Relaxed structures: P63/mmc BN(0001) on F-43m GaSb(110)

10 cells of BN(0001) on 2 of GaSb(110), with [1-100] along [1-10]; the film is strained by −0.3% and −2.3% in the plane and −0.6% along its normal. The learned potential PET-MAD placed the film on the substrate, for up to three pairs of terminations. DFT then relaxed up to 6 Å on each side of the interface, with the rest of the substrate held and the rest of the film rigid, and the same atoms of each slab alone.

The strained slab of P63/mmc BN(0001) alone (60 B and 60 N atoms), relaxed in r2SCAN+rVV10:
120
Lattice="4.3202 0 0 0 12.2194 0 0 0 30.24" pbc="T T F"
B 1.332 9.084 6.72
N 4.217 9.083 6.695
N 2.057 10.314 6.724
B 3.492 10.312 6.747
N 2.057 7.855 6.792
B 3.492 7.858 6.811
B 1.332 11.534 6.88
N 4.217 11.537 6.866
B 1.332 6.64 6.983
N 4.217 6.639 6.977
N 2.057 0.531 7.069
B 3.492 0.53 7.069
B 1.332 1.748 7.242
N 2.057 5.426 7.18
B 3.492 5.425 7.172
N 4.217 1.746 7.255
B 3.493 2.974 7.332
B 1.332 4.202 7.306
N 4.217 4.204 7.322
N 2.057 2.973 7.351
N 3.493 7.879 10.241
N 1.333 9.102 10.171
B 4.219 9.102 10.189
B 2.059 10.327 10.21
N 3.493 10.327 10.195
B 2.059 7.879 10.252
N 1.332 11.548 10.3
B 4.218 11.548 10.305
B 2.059 0.547 10.427
N 3.493 0.547 10.433
N 1.332 6.66 10.368
B 4.218 6.66 10.367
N 1.333 1.767 10.536
B 4.218 1.768 10.527
B 2.058 5.441 10.482
N 3.493 5.441 10.49
B 2.058 2.992 10.573
N 3.493 2.992 10.582
N 1.333 4.218 10.566
B 4.219 4.218 10.557
N 2.068 0.554 13.731
B 3.502 0.554 13.732
B 1.341 1.776 13.732
N 4.229 1.776 13.731
N 2.068 2.998 13.731
B 3.502 2.998 13.732
B 1.341 4.22 13.732
N 4.229 4.22 13.731
N 2.068 5.442 13.731
B 3.502 5.442 13.732
B 1.341 6.664 13.732
N 4.229 6.664 13.731
N 2.068 7.886 13.731
B 3.502 7.886 13.732
B 1.341 9.108 13.732
N 4.229 9.108 13.731
N 2.068 10.329 13.731
B 3.502 10.33 13.732
B 1.341 11.552 13.732
N 4.229 11.552 13.731
B 2.067 0.554 16.947
N 3.501 0.554 16.947
N 1.34 1.776 16.947
B 4.228 1.776 16.947
B 2.067 2.998 16.947
N 3.501 2.998 16.947
N 1.34 4.22 16.947
B 4.228 4.22 16.947
B 2.067 5.441 16.947
N 3.501 5.441 16.947
N 1.34 6.663 16.947
B 4.228 6.663 16.947
B 2.067 7.885 16.947
N 3.501 7.885 16.947
N 1.34 9.107 16.947
B 4.228 9.107 16.947
B 2.067 10.329 16.947
N 3.501 10.329 16.947
N 1.34 11.551 16.947
B 4.228 11.551 16.947
N 2.075 0.538 20.259
B 3.508 0.539 20.26
B 1.348 1.76 20.26
N 4.235 1.76 20.259
N 2.075 2.982 20.259
B 3.508 2.982 20.26
B 1.348 4.204 20.26
N 4.235 4.204 20.259
N 2.075 5.426 20.259
B 3.508 5.426 20.26
B 1.348 6.648 20.26
N 4.235 6.648 20.259
N 2.075 7.87 20.259
B 3.508 7.87 20.26
B 1.348 9.092 20.26
N 4.235 9.092 20.259
N 2.075 10.314 20.259
B 3.508 10.314 20.26
B 1.348 11.536 20.26
N 4.235 11.536 20.259
B 2.066 0.55 23.577
N 3.499 0.55 23.576
N 1.339 1.772 23.576
B 4.226 1.772 23.577
B 2.066 2.994 23.577
N 3.499 2.994 23.576
N 1.339 4.215 23.576
B 4.226 4.215 23.577
B 2.066 5.437 23.577
N 3.499 5.437 23.576
N 1.339 6.659 23.576
B 4.226 6.659 23.577
B 2.066 7.881 23.577
N 3.499 7.881 23.576
N 1.339 9.103 23.576
B 4.226 9.103 23.577
B 2.066 10.325 23.577
N 3.499 10.325 23.576
N 1.339 11.547 23.576
B 4.226 11.547 23.577
